Relaxed structures: amorphous In86Hf14 oxide

A learned potential made each cell by melting and quenching, and DFT then relaxed it at 0 K.

A cell of the glass, with its volume free (Hf6In34O63), relaxed in r2SCAN+rVV10:
103
Lattice="11.0034 0 0 0 11.0034 0 0 0 11.0034" pbc="T T T"
O 2.613 10.843 0.038
In 0.717 0.687 0.402
O 8.011 9.415 0.409
In 4.246 6.388 0.514
Hf 4.482 0.84 0.665
In 7.83 1.355 0.711
O 10.887 8.122 0.769
In 2.963 3.522 1.102
In 7.837 4.917 1.245
Hf 6.139 9.076 1.326
O 9.897 4.549 1.405
In 0.308 6.131 1.354
In 2.541 9.151 1.415
O 10.072 1.306 1.71
Hf 9.105 8.249 1.655
O 6.448 0.163 1.82
O 1.734 1.971 1.813
O 7.275 7.321 1.901
O 4.43 8.012 1.978
O 4.481 2.337 2.072
O 7.648 2.902 2.062
O 1.561 4.68 2.183
O 4.228 5.032 2.28
In 0.047 3.169 2.496
O 3.725 10.627 2.504
O 1.782 7.391 2.639
O 0.957 10.176 2.596
O 8.997 9.817 2.931
O 9.98 7.035 3.143
O 6.864 4.929 3.266
Hf 10.415 0.18 3.513
O 6.148 9.171 3.503
In 2.674 1.097 3.642
Hf 5.234 3.531 3.552
In 2.845 5.875 3.607
In 6.363 6.912 3.74
In 7.037 0.049 3.833
In 0.537 8.403 4.011
In 4.128 9.115 4.048
In 8.189 3.223 4.086
O 10.208 4.086 4.246
O 0.669 1.749 4.286
O 3.455 2.852 4.41
O 8.819 1.186 4.456
O 6.254 2.025 4.475
O 4.477 7.023 4.631
In 9.375 6.116 5.011
O 10.818 10.075 5.123
O 1.815 5.043 5.221
O 2.379 8.551 5.158
O 3.912 -0.001 5.254
O 7.693 7.398 5.256
O 5.075 4.581 5.397
O 8.166 4.559 5.667
O 10.798 7.43 5.805
In 0.312 3.264 5.859
O 6.848 10.617 5.946
In 3.355 3.742 6.309
In 8.524 0.891 6.57
In 5.357 1.094 6.57
In 4.94 6.25 6.696
In 1.489 6.567 6.676
In 7.423 8.695 6.794
In 3.037 9.734 6.803
O 9.916 2.322 7.08
In 0.033 9.447 7.109
O 5.075 8.257 7.18
O 1.489 0.015 7.443
O 7.051 2.116 7.371
O 1.721 3.002 7.428
O 9.104 10.112 7.418
In 7.615 4.135 7.54
O 3.117 5.559 7.593
O 0.12 5.213 7.671
O 4.293 2.51 7.763
O 8.186 6.371 7.895
O 1.767 8.311 7.861
O 4.281 10.828 8.122
O 5.856 5.063 8.291
In 2.555 1.307 8.684
O 10.204 8.044 8.771
O 7.212 8.856 8.831
In 9.995 2.406 9.142
In 1.74 4.497 9.064
Hf 9.832 6.043 9.089
In 5.15 9.201 9.116
O 8.876 4.137 9.265
In 5.169 3.472 9.649
In 6.955 6.533 9.624
In 8.994 9.825 9.583
O 8.809 0.939 9.948
In 0.987 8.347 9.901
O 0.88 2.427 9.952
O 0.034 10.275 10.023
O 0.6 5.867 10.221
O 3.53 2.169 10.385
O 3.386 4.752 10.425
O 5.572 7.69 10.574
O 6.036 1.856 10.676
O 2.74 7.819 10.82
O 8.745 6.514 10.851
O 5.164 10.128 10.929
O 6.143 5.006 10.993

A cell of the glass, with its volume free (Hf6In34O63), relaxed in r2SCAN+rVV10:
103
Lattice="11.0933 0 0 0 11.0933 0 0 0 11.0933" pbc="T T T"
In 3.947 8.39 0.214
O 0.594 11.041 0.236
O 1.574 8.62 0.262
In 9.716 0.461 0.447
Hf 4.875 0.888 0.535
O 0.073 6.049 0.573
In 7.23 8.992 0.64
O 3.541 10.46 0.553
O 2.067 3.753 0.777
O 8.895 7.674 0.846
In 4.172 4.583 0.877
O 3.209 6.447 0.896
In 7.826 3.228 0.959
Hf 11.079 4.025 1.053
O 9.879 2.393 1.327
O 6.237 4.719 1.478
O 9.112 4.911 1.471
O 6.269 10.694 1.518
Hf 1.828 10.199 1.682
O 4.407 2.453 1.834
In 10.636 7.585 2.047
O 6.371 7.805 2.169
O 3.309 8.76 2.392
O 9.241 0.116 2.504
In 7.563 6.116 2.492
O 2.167 0.782 2.743
O 7.335 2.362 2.827
In 2.472 2.92 2.828
O 0.421 9.279 2.856
O 0.497 3.675 3.003
In 2.931 6.7 3.043
O 3.714 4.698 3.074
In 7.289 0.289 3.267
In 5.631 3.588 3.274
In 10.098 1.871 3.444
In 5.211 9.001 3.424
O 0.89 6.727 3.613
O 9.253 6.883 3.552
O 5.163 11.017 4.059
O 6.788 5.163 4.324
O 4.338 7.383 4.419
O 9.421 3.553 4.517
In 10.616 5.261 4.526
O 7.12 9.483 4.52
In 3.183 0.436 4.602
O 2.719 2.478 4.912
In 0.747 8.68 4.895
O 0.095 1.078 5.053
O 5.743 2.73 5.138
In 8.551 8.078 5.167
O 2.509 9.728 5.206
O 8.001 0.957 5.345
In 7.724 3.085 5.511
In 5.422 6.146 5.603
O 10.053 9.368 5.739
O 0.742 4.637 6.105
In 6.288 10.863 6.074
O 9.728 6.469 6.183
In 0.995 2.607 6.253
O 7.062 7.291 6.442
In 9.801 0.254 6.501
O 4.232 0.682 6.456
In 4.205 2.806 6.484
O 1.532 7.636 6.547
O 4.108 4.83 6.654
In 3.198 8.848 6.973
O 4.521 7.29 7.194
O 10.347 2.176 7.392
O 7.965 3.742 7.497
In 8.173 5.848 7.535
In 0.401 6.212 7.503
O 5.209 9.789 7.532
O 7.947 10.509 7.625
O 2.516 2.299 7.812
O 5.727 1.982 8.111
O 10.688 10.58 8.342
Hf 3.935 5.785 8.448
In 6.122 8.086 8.399
Hf 4.088 0.519 8.528
O 6.065 5.662 8.523
O 2.651 10.217 8.48
O 9.966 5.316 8.72
In 9.34 9.116 8.721
Hf 9.637 3.228 8.887
O 1.919 5.241 8.875
O 8.154 7.47 9.001
O 0.041 7.824 9.18
In 7.279 0.578 9.298
In 6.271 3.669 9.25
O 3.305 7.494 9.421
In 1.029 9.793 9.625
In 2.211 3.173 9.736
O 8.923 1.665 9.905
O 4.256 4.292 9.891
O 5.458 10.952 9.89
O 3.519 1.585 10.193
O 0.101 3.334 10.187
O 8.124 4.27 10.158
In 1.574 6.732 10.416
In 9.164 6.16 10.538
O 5.823 8.173 10.463
O 8.478 10.158 10.486
O 6.408 2.156 10.871

A cell of the glass, with its volume free (Hf6In34O63), relaxed in r2SCAN+rVV10:
103
Lattice="11.0685 0 0 0 11.0685 0 0 0 11.0685" pbc="T T T"
O 7.341 3.235 0.205
O 9.496 6.607 0.399
O 1.035 7.751 0.362
In 9.447 2.965 0.474
O 3.06 10.234 0.706
O 8.534 9.201 0.756
In 0.394 5.87 0.956
O 5.739 8.254 1.048
O 2.964 2.333 1.219
In 9.603 11.039 1.414
O 5.833 1.318 1.521
O 6.935 5.633 1.472
In 6.129 3.458 1.84
O 10.028 4.523 1.77
In 1.629 9.148 1.759
In 4.778 6.572 1.949
In 3.941 0.583 1.957
O 9.128 1.939 2.32
O 4.448 4.534 2.313
O 1.713 5.061 2.275
In 6.938 9.364 2.266
In 8.757 6.367 2.445
O 0.031 10.275 2.654
O 2.937 7.613 2.832
Hf 2.768 3.485 2.925
O 10.706 7.318 3.017
O 8.326 10.598 3.148
O 1.021 2.434 3.332
O 2.713 10.421 3.284
In 10.218 3.376 3.534
O 8.024 8.019 3.677
O 3.736 1.819 3.768
O 6.514 2.955 3.824
In 1.304 6.339 3.884
O 5.454 9.449 3.854
O 8.572 5.004 4.037
O 5.785 6.519 4.022
In 1.225 0.529 4.062
In 7.922 1.344 4.057
In 9.902 9.043 4.187
In 3.44 8.864 4.477
O 2.714 4.398 4.847
O 0.095 4.831 4.794
In 6.62 4.778 4.835
O 9.67 1.944 5.048
Hf 6.435 8.187 5.111
O 0.406 10.003 5.25
In 4.947 2.055 5.359
O 2.135 7.334 5.484
O 6.751 1.168 5.768
In 9.49 5.655 5.824
O 10.367 7.585 5.974
O 8.823 10.07 6.044
O 1.288 1.498 6.067
O 4.73 7.502 6.11
In 1.143 3.585 6.197
O 5.136 4.031 6.193
In 3.485 5.769 6.227
O 2.962 9.83 6.342
In 10.403 0.456 6.372
O 7.673 7.253 6.454
O 7.758 4.696 6.652
O 6.049 9.592 6.735
In 1.124 8.535 6.982
O 10.332 4.167 7.212
O 4.032 1.902 7.279
In 7.363 0.073 7.407
In 9.108 8.434 7.483
In 2.493 0.488 7.646
O 1.889 5.022 7.61
Hf 4.36 8.934 7.65
O 9.354 1.364 8.008
In 6.531 6.32 7.962
O 0.386 10.393 7.985
In 8.438 3.287 8.07
O 4.561 5.541 8.08
Hf 5.058 3.412 8.246
O 2.735 7.598 8.279
O 6.607 1.903 8.582
In 11.017 5.369 8.741
O 10.753 7.499 8.653
O 8.436 9.871 8.815
O 1.357 1.654 8.92
O 3.649 10.285 8.91
O 6.697 4.494 9.034
O 5.482 8.03 9.093
O 7.997 7.066 9.291
Hf 3.063 5.912 9.432
Hf 10.687 0.654 9.531
O 3.716 3.773 9.681
O 9.442 4.255 9.751
In 7.198 8.823 10.198
O 1.329 4.987 10.299
In 2.018 2.809 10.527
O 5.96 10.431 10.55
In 6.768 1.23 10.648
In 7.828 5.392 10.643
In 10.274 8.36 10.591
O 8.868 0.975 10.713
In 4.245 9.03 10.671
O 10.962 10.278 10.871
O 0.136 2.03 11.033
O 3.799 6.788 11.02
